Relaxed structures from a DFT study of Nb on Ru's site at the I1 stacking fault on (0001) in Ru (P63/mmc)

They can include metastable forms and reference structures, such as a clean host or a free molecule. Learned potentials proposed many of the starting structures, and made any amorphous part.

A guest at one site (NbRu131), relaxed in r2SCAN:
132
Lattice="8.1128 -4.6839 0 0 9.3679 0 -1.3521 0.7807 23.4827" pbc="T T T"
Ru 6.768 -3.907 2.105
Ru 2.711 -1.566 2.103
Ru 5.417 -1.566 2.102
Ru 1.359 0.776 2.112
Ru 4.064 0.777 2.103
Ru 6.769 0.776 2.105
Ru 0.007 3.118 2.105
Ru 2.713 3.118 2.103
Ru 5.415 3.119 2.103
Ru 1.359 5.461 2.103
Ru 4.064 5.46 2.105
Ru 0.008 7.801 2.103
Ru 4.064 -2.347 4.24
Ru 6.766 -2.345 4.244
Ru 0.007 -0.004 4.242
Ru 2.712 -0.005 4.24
Ru 5.416 -0.004 4.24
Ru 1.359 2.338 4.242
Ru 4.063 2.338 4.244
Ru 6.766 2.337 4.24
Ru 0.006 4.682 4.24
Ru 2.712 4.682 4.24
Ru 5.413 4.679 4.24
Ru 1.359 7.022 4.244
Ru 6.764 -3.902 6.364
Ru 5.417 -1.566 6.376
Ru 1.359 0.777 6.382
Ru 4.067 0.781 6.365
Ru 6.767 0.776 6.375
Ru 0 3.119 6.364
Ru 2.717 3.119 6.365
Ru 5.413 3.118 6.375
Ru 1.359 5.463 6.375
Ru 4.063 5.461 6.375
Ru 0.01 7.797 6.365
Ru 2.709 7.797 6.365
Ru 4.061 -2.343 8.478
Ru 6.772 -2.349 8.489
Ru 2.723 -0.011 8.465
Ru 5.412 -0.004 8.478
Ru 4.055 2.336 8.488
Ru 6.765 2.341 8.478
Ru 1.356 2.357 8.466
Ru 0.007 4.68 8.477
Ru 2.707 4.68 8.478
Ru 5.415 4.68 8.477
Ru 1.356 7.03 8.488
Ru -0.011 9.357 8.466
Ru 5.409 -1.561 10.656
Nb 1.352 0.781 10.656
Ru 4.103 0.782 10.657
Ru 6.76 0.779 10.656
Ru 5.409 3.123 10.656
Ru -0.023 3.164 10.656
Ru 2.729 3.166 10.656
Ru 1.352 5.465 10.656
Ru 4.057 5.466 10.656
Ru 6.714 5.464 10.656
Ru -0.025 7.764 10.656
Ru 2.727 7.765 10.657
Ru 5.405 -3.119 12.835
Ru 4.045 -0.774 12.824
Ru 6.756 -0.78 12.835
Ru -0.019 1.572 12.847
Ru 2.715 1.572 12.847
Ru 5.402 1.565 12.835
Ru 1.348 3.899 12.825
Ru 4.052 3.904 12.835
Ru 6.762 3.909 12.825
Ru -0.003 6.249 12.835
Ru 2.698 6.249 12.835
Ru 1.348 8.573 12.847
Ru 2.704 -1.558 14.949
Ru 5.4 -1.556 14.937
Ru 1.345 0.785 14.931
Ru 4.053 0.779 14.949
Ru 6.754 0.784 14.938
Ru -0.005 3.132 14.948
Ru 2.694 3.132 14.948
Ru 5.404 3.128 14.938
Ru 1.345 5.466 14.938
Ru 4.05 5.469 14.938
Ru 6.75 5.464 14.948
Ru -0.013 7.81 14.948
Ru 5.401 -3.118 17.073
Ru 1.346 -0.777 17.071
Ru 4.051 -0.777 17.069
Ru 6.753 -0.776 17.073
Ru -0.008 1.566 17.073
Ru 2.698 1.565 17.071
Ru 5.404 1.566 17.073
Ru 1.346 3.907 17.069
Ru 4.051 3.909 17.073
Ru 6.754 3.907 17.069
Ru -0.007 6.247 17.073
Ru 2.698 6.247 17.073
Ru 6.753 -3.9 19.209
Ru 2.697 -1.557 19.208
Ru 5.4 -1.556 19.211
Ru 1.345 0.785 19.201
Ru 4.049 0.784 19.208
Ru 6.753 0.785 19.208
Ru -0.007 3.128 19.209
Ru 2.696 3.128 19.21
Ru 5.402 3.127 19.21
Ru 1.345 5.468 19.21
Ru 4.048 5.469 19.208
Ru -0.008 7.811 19.21
Ru 5.407 -3.121 21.335
Ru 1.35 -0.778 21.336
Ru 4.054 -0.779 21.335
Ru 6.759 -0.78 21.335
Ru -0.002 1.562 21.334
Ru 2.701 1.562 21.336
Ru 5.406 1.562 21.337
Ru 1.351 3.904 21.334
Ru 4.053 3.904 21.335
Ru 6.759 3.904 21.334
Ru -0.002 6.247 21.335
Ru 2.702 6.247 21.337
Ru 2.706 -1.562 23.461
Ru 5.411 -1.563 23.461
Ru -1.349 0.78 23.46
Ru 1.354 0.78 23.462
Ru 4.058 0.779 23.461
Ru 0.002 3.12 23.46
Ru 2.706 3.122 23.461
Ru 5.411 3.122 23.461
Ru -1.35 5.463 23.459
Ru 1.354 5.463 23.461
Ru 4.059 5.464 23.459
Ru 0.002 7.806 23.461

A guest at one site (NbRu131), relaxed in r2SCAN:
132
Lattice="8.1128 -4.6839 0 0 9.3679 0 -1.3521 0.7807 23.4827" pbc="T T T"
Ru 6.769 -3.908 2.104
Ru 2.712 -1.566 2.1
Ru 5.414 -1.565 2.099
Ru 1.359 0.775 2.106
Ru 4.063 0.777 2.104
Ru 6.767 0.778 2.099
Ru 0.006 3.119 2.106
Ru 2.712 3.119 2.106
Ru 5.417 3.118 2.1
Ru 1.36 5.459 2.104
Ru 4.064 5.462 2.098
Ru 0.006 7.801 2.098
Ru 6.76 -2.354 4.23
Ru 4.062 -2.346 4.239
Ru 2.721 -0.005 4.231
Ru 5.413 -0.003 4.244
Ru 4.069 2.33 4.231
Ru 6.767 2.339 4.239
Ru 0.01 4.69 4.23
Ru 2.707 4.69 4.231
Ru 5.416 4.681 4.243
Ru 1.359 7.021 4.243
Ru -0.004 9.363 4.231
Ru 1.359 2.338 4.255
Ru 6.773 -3.903 6.379
Ru 5.413 -1.564 6.372
Ru 1.359 0.76 6.357
Ru 4.058 0.78 6.378
Ru 6.765 0.778 6.372
Ru -0.007 3.127 6.356
Ru 2.725 3.127 6.357
Ru 5.417 3.121 6.373
Ru 1.358 5.454 6.379
Ru 4.065 5.462 6.371
Ru 0.007 7.8 6.371
Ru 2.71 7.8 6.373
Ru 6.741 -2.351 8.487
Ru 4.061 -2.344 8.489
Ru 2.727 -0.02 8.487
Ru 5.413 -0.003 8.482
Nb 1.356 2.34 8.506
Ru 4.085 2.332 8.487
Ru 6.765 2.339 8.489
Ru -0.002 4.706 8.487
Ru 2.716 4.707 8.487
Ru 5.413 4.681 8.482
Ru 1.357 7.024 8.482
Ru -0.014 9.347 8.487
Ru 6.772 -3.899 10.655
Ru 5.419 -1.546 10.662
Ru 1.348 0.732 10.698
Ru 4.048 0.786 10.656
Ru 6.753 0.764 10.662
Ru -0.037 3.144 10.698
Ru 2.744 3.15 10.698
Ru 5.397 3.135 10.662
Ru 4.061 5.449 10.661
Ru 1.354 5.453 10.655
Ru 0.016 7.811 10.661
Ru 2.688 7.81 10.662
Ru 5.405 -3.12 12.833
Ru 4.051 -0.777 12.832
Ru 6.752 -0.775 12.839
Ru -0.007 1.561 12.835
Ru 2.702 1.563 12.835
Ru 5.402 1.564 12.832
Ru 1.349 3.909 12.835
Ru 4.057 3.908 12.839
Ru 6.758 3.907 12.833
Ru -0.004 6.247 12.833
Ru 2.7 6.246 12.833
Ru 1.348 8.584 12.839
Ru 6.756 -3.898 14.935
Ru 5.401 -1.558 14.936
Ru 1.346 0.786 14.944
Ru 4.048 0.785 14.935
Ru 6.753 0.786 14.936
Ru -0.006 3.126 14.943
Ru 2.697 3.126 14.944
Ru 5.404 3.127 14.937
Ru 1.346 5.466 14.935
Ru 4.051 5.47 14.936
Ru -0.007 7.808 14.936
Ru 2.699 7.808 14.937
Ru 5.402 -3.119 17.07
Ru 1.345 -0.778 17.068
Ru 4.05 -0.777 17.07
Ru 6.754 -0.777 17.07
Ru -0.008 1.565 17.07
Ru 2.7 1.564 17.07
Ru 5.402 1.565 17.07
Ru 1.345 3.909 17.07
Ru 4.05 3.908 17.068
Ru 6.754 3.908 17.069
Ru -0.006 6.249 17.07
Ru 2.697 6.249 17.069
Ru 6.753 -3.9 19.206
Ru 2.696 -1.557 19.206
Ru 5.401 -1.557 19.205
Ru 1.345 0.785 19.205
Ru 4.048 0.785 19.206
Ru 6.753 0.785 19.205
Ru -0.007 3.127 19.206
Ru 2.698 3.127 19.205
Ru 5.401 3.127 19.206
Ru 1.345 5.469 19.206
Ru 4.05 5.469 19.205
Ru -0.007 7.81 19.205
Ru 5.407 -3.121 21.333
Ru 1.35 -0.779 21.331
Ru 4.054 -0.779 21.332
Ru 6.76 -0.78 21.331
Ru -0.002 1.564 21.331
Ru 2.702 1.563 21.332
Ru 5.406 1.562 21.332
Ru 1.349 3.904 21.331
Ru 4.053 3.904 21.331
Ru 6.759 3.905 21.332
Ru -0.002 6.246 21.333
Ru 2.702 6.246 21.332
Ru 2.706 -1.563 23.458
Ru 5.411 -1.563 23.457
Ru -1.35 0.781 23.458
Ru 1.355 0.78 23.458
Ru 4.057 0.78 23.456
Ru 0.002 3.122 23.467
Ru 2.706 3.12 23.458
Ru 5.411 3.122 23.458
Ru -1.349 5.463 23.457
Ru 1.353 5.463 23.458
Ru 4.059 5.464 23.456
Ru 0.002 7.804 23.456

A guest at one site (NbRu131), relaxed in r2SCAN:
132
Lattice="8.1128 -4.6839 0 0 9.3679 0 -1.3521 0.7807 23.4827" pbc="T T T"
Ru 6.761 -3.901 2.093
Ru 5.416 -1.566 2.101
Ru 1.36 0.776 2.118
Ru 4.07 0.784 2.093
Ru 6.768 0.776 2.099
Ru -0.002 3.121 2.093
Ru 2.721 3.121 2.092
Ru 5.415 3.119 2.101
Ru 1.359 5.461 2.101
Ru 4.064 5.46 2.099
Ru 0.01 7.793 2.092
Ru 2.709 7.793 2.093
Ru 4.065 -2.345 4.241
Ru 6.77 -2.347 4.245
Ru 2.728 -0.014 4.216
Ru 5.415 -0.006 4.241
Ru 4.059 2.337 4.246
Ru 6.764 2.34 4.24
Ru 1.36 2.358 4.216
Ru 0.009 4.682 4.241
Ru 2.708 4.682 4.24
Ru 5.414 4.677 4.241
Ru 1.358 7.027 4.246
Ru -0.01 9.353 4.216
Ru 5.414 -1.565 6.378
Nb 1.358 0.777 6.396
Ru 4.088 0.785 6.38
Ru 6.767 0.777 6.382
Ru -0.013 3.137 6.379
Ru 2.73 3.136 6.379
Ru 5.416 3.12 6.379
Ru 1.358 5.46 6.379
Ru 4.063 5.461 6.382
Ru 6.742 5.469 6.379
Ru 0.001 7.778 6.379
Ru 2.716 7.777 6.38
Ru 4.064 -2.344 8.493
Ru 6.769 -2.347 8.488
Ru 2.727 -0.013 8.514
Ru 5.414 -0.006 8.493
Ru 4.056 2.337 8.487
Ru 6.762 2.34 8.493
Ru 1.357 2.362 8.514
Ru 0.007 4.684 8.492
Ru 2.706 4.684 8.493
Ru 5.412 4.678 8.492
Ru 1.356 7.028 8.487
Ru -0.015 9.354 8.514
Ru 1.35 0.782 10.631
Ru 6.754 -3.898 10.676
Ru 5.409 -1.562 10.66
Ru 4.066 0.786 10.678
Ru 6.76 0.782 10.666
Ru -0.008 3.126 10.676
Ru 2.713 3.13 10.676
Ru 5.408 3.121 10.659
Ru 1.353 5.466 10.659
Ru 4.055 5.465 10.666
Ru -0.002 7.795 10.676
Ru 2.704 7.795 10.678
Ru 5.405 -3.121 12.832
Ru 1.348 -0.774 12.834
Ru 4.052 -0.778 12.832
Ru 6.757 -0.778 12.832
Ru -0.001 1.562 12.834
Ru 2.696 1.562 12.834
Ru 5.404 1.564 12.832
Ru 1.348 3.905 12.832
Ru 4.052 3.906 12.832
Ru 6.757 3.905 12.832
Ru -0.004 6.248 12.832
Ru 2.699 6.248 12.832
Ru 6.755 -3.899 14.939
Ru 2.697 -1.558 14.939
Ru 5.402 -1.558 14.935
Ru 1.345 0.785 14.936
Ru 4.05 0.785 14.939
Ru 6.754 0.784 14.936
Ru -0.007 3.126 14.939
Ru 2.698 3.126 14.939
Ru 5.403 3.127 14.935
Ru 1.346 5.467 14.935
Ru 4.05 5.469 14.936
Ru -0.006 7.81 14.939
Ru 5.402 -3.119 17.068
Ru 1.346 -0.776 17.068
Ru 4.05 -0.777 17.066
Ru 6.754 -0.777 17.068
Ru -0.006 1.565 17.068
Ru 2.697 1.565 17.068
Ru 5.403 1.565 17.068
Ru 1.346 3.907 17.066
Ru 4.05 3.907 17.067
Ru 6.754 3.907 17.066
Ru -0.007 6.249 17.067
Ru 2.698 6.249 17.068
Ru 6.755 -3.898 19.204
Ru 2.697 -1.557 19.204
Ru 5.401 -1.557 19.203
Ru 1.344 0.785 19.201
Ru 4.049 0.785 19.204
Ru 6.753 0.785 19.203
Ru -0.007 3.125 19.204
Ru 2.697 3.127 19.204
Ru 5.402 3.127 19.202
Ru 1.345 5.468 19.202
Ru 4.049 5.469 19.203
Ru -0.007 7.811 19.204
Ru 5.407 -3.121 21.329
Ru 1.349 -0.779 21.33
Ru 4.054 -0.78 21.329
Ru 6.759 -0.78 21.329
Ru -0.001 1.562 21.337
Ru 2.701 1.564 21.33
Ru 5.407 1.562 21.33
Ru 1.351 3.903 21.329
Ru 4.054 3.904 21.329
Ru 6.76 3.905 21.329
Ru -0.002 6.247 21.329
Ru 2.702 6.247 21.33
Ru 2.707 -1.564 23.454
Ru 5.411 -1.563 23.457
Ru -1.35 0.78 23.459
Ru 1.354 0.78 23.458
Ru 4.06 0.779 23.454
Ru 0.002 3.121 23.459
Ru 2.706 3.12 23.458
Ru 5.41 3.121 23.453
Ru -1.351 5.465 23.453
Ru 1.355 5.464 23.453
Ru 4.057 5.463 23.453
Ru 0.003 7.806 23.458

A guest at one site (NbRu131), relaxed in r2SCAN:
132
Lattice="8.1128 -4.6839 0 0 9.3679 0 -1.3521 0.7807 23.4827" pbc="T T T"
Ru 5.415 -1.565 2.108
Nb 1.36 0.776 2.11
Ru 4.091 0.784 2.108
Ru 6.768 0.776 2.108
Ru -0.013 3.138 2.108
Ru 2.732 3.138 2.108
Ru 5.417 3.119 2.107
Ru 1.359 5.459 2.107
Ru 4.064 5.461 2.108
Ru 6.741 5.468 2.108
Ru 0.001 7.775 2.108
Ru 2.719 7.775 2.108
Ru 6.77 -2.348 4.247
Ru 4.059 2.336 4.247
Ru 1.358 7.027 4.247
Ru 4.065 -2.345 4.256
Ru 2.728 -0.014 4.276
Ru 5.415 -0.006 4.256
Ru 6.765 2.339 4.256
Ru 1.359 2.357 4.275
Ru 0.009 4.682 4.255
Ru 2.709 4.682 4.256
Ru 5.415 4.677 4.255
Ru -0.01 9.354 4.275
Ru 6.762 -3.899 6.394
Ru 5.416 -1.566 6.385
Ru 1.359 0.777 6.375
Ru 4.069 0.785 6.395
Ru 6.768 0.777 6.389
Ru -0.003 3.12 6.394
Ru 2.719 3.119 6.396
Ru 5.414 3.119 6.385
Ru 1.358 5.462 6.385
Ru 4.064 5.46 6.389
Ru 0.01 7.795 6.396
Ru 2.707 7.794 6.395
Ru 4.062 -2.345 8.494
Ru 6.766 -2.345 8.492
Ru 0.003 -0.002 8.491
Ru 2.709 -0.003 8.49
Ru 5.414 -0.003 8.494
Ru 1.356 2.34 8.491
Ru 4.061 2.34 8.491
Ru 6.765 2.339 8.494
Ru 0.005 4.682 8.495
Ru 2.709 4.682 8.494
Ru 5.413 4.681 8.495
Ru 1.356 7.023 8.491
Ru 1.354 0.779 10.649
Ru 2.704 -1.561 10.662
Ru 5.408 -1.561 10.663
Ru 4.056 0.781 10.662
Ru 6.762 0.78 10.659
Ru 0 3.124 10.663
Ru 2.704 3.123 10.663
Ru 5.409 3.124 10.661
Ru 1.351 5.464 10.661
Ru 4.057 5.464 10.659
Ru 6.76 5.464 10.663
Ru 0 7.806 10.663
Ru 5.404 -3.12 12.828
Ru 1.347 -0.777 12.828
Ru 4.052 -0.778 12.827
Ru 6.757 -0.778 12.828
Ru -0.003 1.563 12.828
Ru 2.699 1.564 12.828
Ru 5.404 1.563 12.829
Ru 1.349 3.906 12.828
Ru 4.051 3.905 12.828
Ru 6.756 3.905 12.828
Ru -0.005 6.249 12.828
Ru 2.7 6.248 12.829
Ru 6.756 -3.898 14.932
Ru 2.697 -1.557 14.932
Ru 5.402 -1.558 14.931
Ru 1.344 0.785 14.931
Ru 4.049 0.785 14.932
Ru 6.754 0.784 14.931
Ru -0.007 3.124 14.932
Ru 2.697 3.126 14.932
Ru 5.403 3.127 14.931
Ru 1.346 5.468 14.931
Ru 4.05 5.469 14.931
Ru -0.006 7.811 14.932
Ru 5.403 -3.118 17.062
Ru 4.05 -0.777 17.06
Ru 6.754 -0.778 17.062
Ru -0.005 1.564 17.071
Ru 2.697 1.566 17.061
Ru 5.402 1.564 17.062
Ru 1.346 3.906 17.061
Ru 4.049 3.907 17.06
Ru 6.755 3.907 17.061
Ru -0.007 6.25 17.06
Ru 2.698 6.249 17.062
Ru 1.344 8.591 17.061
Ru 6.753 -3.899 19.201
Ru 2.697 -1.558 19.197
Ru 5.401 -1.557 19.2
Ru 1.346 0.784 19.2
Ru 4.05 0.785 19.197
Ru 6.753 0.786 19.196
Ru -0.007 3.127 19.201
Ru 2.697 3.126 19.2
Ru 5.401 3.126 19.196
Ru 1.346 5.47 19.196
Ru 4.048 5.469 19.196
Ru -0.007 7.811 19.2
Ru 5.401 -3.114 21.318
Ru 4.055 -0.78 21.328
Ru 6.749 -0.778 21.318
Ru -0.003 1.563 21.34
Ru 2.708 1.571 21.318
Ru 5.406 1.563 21.325
Ru 1.36 3.906 21.318
Ru 4.054 3.905 21.328
Ru 6.762 3.895 21.318
Ru -0.002 6.247 21.328
Ru 2.702 6.247 21.325
Ru 1.346 8.579 21.318
Ru 1.37 0.77 23.434
Ru 0.002 3.141 23.435
Ru 6.746 5.454 23.435
Ru 2.708 -1.561 23.453
Ru 5.414 -1.564 23.461
Ru 4.059 0.777 23.453
Ru 2.702 3.119 23.461
Ru 5.408 3.123 23.453
Ru -1.348 5.465 23.453
Ru 1.352 5.465 23.453
Ru 4.057 5.461 23.453
Ru 0.002 7.81 23.461

A guest at one site (NbRu131), relaxed in r2SCAN:
132
Lattice="8.1128 -4.6839 0 0 9.3679 0 -1.3521 0.7807 23.4827" pbc="T T T"
Ru 6.75 -3.897 2.138
Ru 2.709 -1.564 2.109
Ru 5.413 -1.567 2.116
Ru 1.377 0.787 2.137
Ru 4.064 0.779 2.115
Ru 6.771 0.775 2.116
Ru 0.007 3.115 2.108
Ru 2.714 3.117 2.116
Ru 5.419 3.12 2.108
Ru 1.357 5.459 2.115
Ru 4.063 5.463 2.116
Ru 0.007 7.781 2.137
Ru 0.007 -0.004 4.238
Ru 4.062 -2.345 4.253
Ru 6.771 -2.336 4.263
Ru 2.717 -0.011 4.263
Ru 5.414 -0.003 4.256
Ru 1.355 2.348 4.263
Ru 4.064 2.338 4.254
Ru 6.757 2.337 4.263
Ru 0.007 4.679 4.254
Ru 2.71 4.681 4.256
Ru 5.409 4.672 4.263
Ru 1.368 7.02 4.263
Ru 6.767 -3.907 6.384
Ru 2.711 -1.565 6.385
Ru 5.414 -1.564 6.387
Ru 1.359 0.777 6.383
Ru 4.064 0.777 6.388
Ru 6.767 0.776 6.388
Ru 0.006 3.118 6.385
Ru 2.711 3.12 6.388
Ru 5.416 3.12 6.385
Ru 1.359 5.459 6.388
Ru 4.061 5.461 6.387
Ru 0.007 7.803 6.383
Ru 4.061 -2.344 8.491
Ru 6.766 -2.344 8.491
Ru 0.004 -0.002 8.484
Ru 2.709 -0.003 8.49
Ru 5.413 -0.003 8.49
Ru 1.356 2.34 8.49
Ru 4.062 2.339 8.491
Ru 6.764 2.34 8.49
Ru 0.005 4.681 8.491
Ru 2.709 4.682 8.49
Ru 5.413 4.68 8.491
Ru 1.357 7.023 8.49
Ru 6.763 -3.904 10.659
Ru 2.704 -1.561 10.658
Ru 5.408 -1.561 10.657
Ru 1.352 0.781 10.658
Ru 4.056 0.781 10.658
Ru 6.76 0.781 10.657
Ru 0.001 3.123 10.658
Ru 2.704 3.123 10.657
Ru 5.409 3.122 10.658
Ru 1.352 5.465 10.658
Ru 4.056 5.465 10.657
Ru 0 7.807 10.658
Ru 5.406 -3.121 12.825
Ru 1.347 -0.778 12.825
Ru 4.052 -0.778 12.825
Ru 6.757 -0.778 12.826
Ru -0.005 1.563 12.824
Ru 2.699 1.563 12.825
Ru 5.404 1.564 12.825
Ru 1.348 3.905 12.825
Ru 4.052 3.906 12.826
Ru 6.756 3.906 12.824
Ru -0.004 6.249 12.825
Ru 2.7 6.248 12.825
Ru 6.755 -3.9 14.936
Ru 2.697 -1.557 14.928
Ru 5.403 -1.558 14.928
Ru 1.345 0.784 14.929
Ru 4.05 0.784 14.929
Ru 6.755 0.784 14.928
Ru -0.008 3.126 14.929
Ru 2.698 3.126 14.928
Ru 5.402 3.128 14.929
Ru 1.346 5.468 14.929
Ru 4.051 5.468 14.928
Ru -0.006 7.811 14.929
Ru 5.402 -3.119 17.063
Ru 1.345 -0.777 17.061
Ru 4.05 -0.776 17.057
Ru 6.755 -0.778 17.061
Ru -0.005 1.565 17.063
Ru 2.699 1.565 17.058
Ru 5.402 1.564 17.057
Ru 1.347 3.908 17.057
Ru 4.051 3.907 17.061
Ru 6.755 3.906 17.063
Ru -0.006 6.248 17.058
Ru 2.697 6.249 17.057
Ru 6.753 -3.899 19.214
Ru 2.696 -1.557 19.2
Ru 5.404 -1.547 19.189
Ru 1.352 0.777 19.189
Ru 4.049 0.785 19.196
Ru 6.754 0.784 19.199
Ru -0.01 3.137 19.189
Ru 2.698 3.127 19.199
Ru 5.392 3.124 19.189
Ru 1.344 5.469 19.196
Ru 4.042 5.461 19.189
Ru 0.003 7.808 19.189
Ru 5.39 -3.112 21.305
Ru 1.347 -0.777 21.333
Ru 4.052 -0.78 21.326
Ru 6.759 -0.784 21.334
Ru 0.014 1.573 21.305
Ru 2.702 1.565 21.327
Ru 5.408 1.561 21.326
Ru 1.353 3.904 21.326
Ru 4.058 3.906 21.334
Ru 6.758 3.886 21.305
Ru -0.004 6.245 21.327
Ru 2.702 6.249 21.326
Ru 2.707 -1.563 23.461
Ru 5.404 -1.536 23.461
Nb -1.351 0.78 23.467
Ru 1.38 0.772 23.462
Ru 4.058 0.779 23.462
Ru 0.008 3.148 23.462
Ru 2.705 3.121 23.461
Ru 5.391 3.104 23.462
Ru -1.35 5.465 23.461
Ru 1.354 5.464 23.462
Ru 4.032 5.456 23.461
Ru 0.022 7.787 23.462
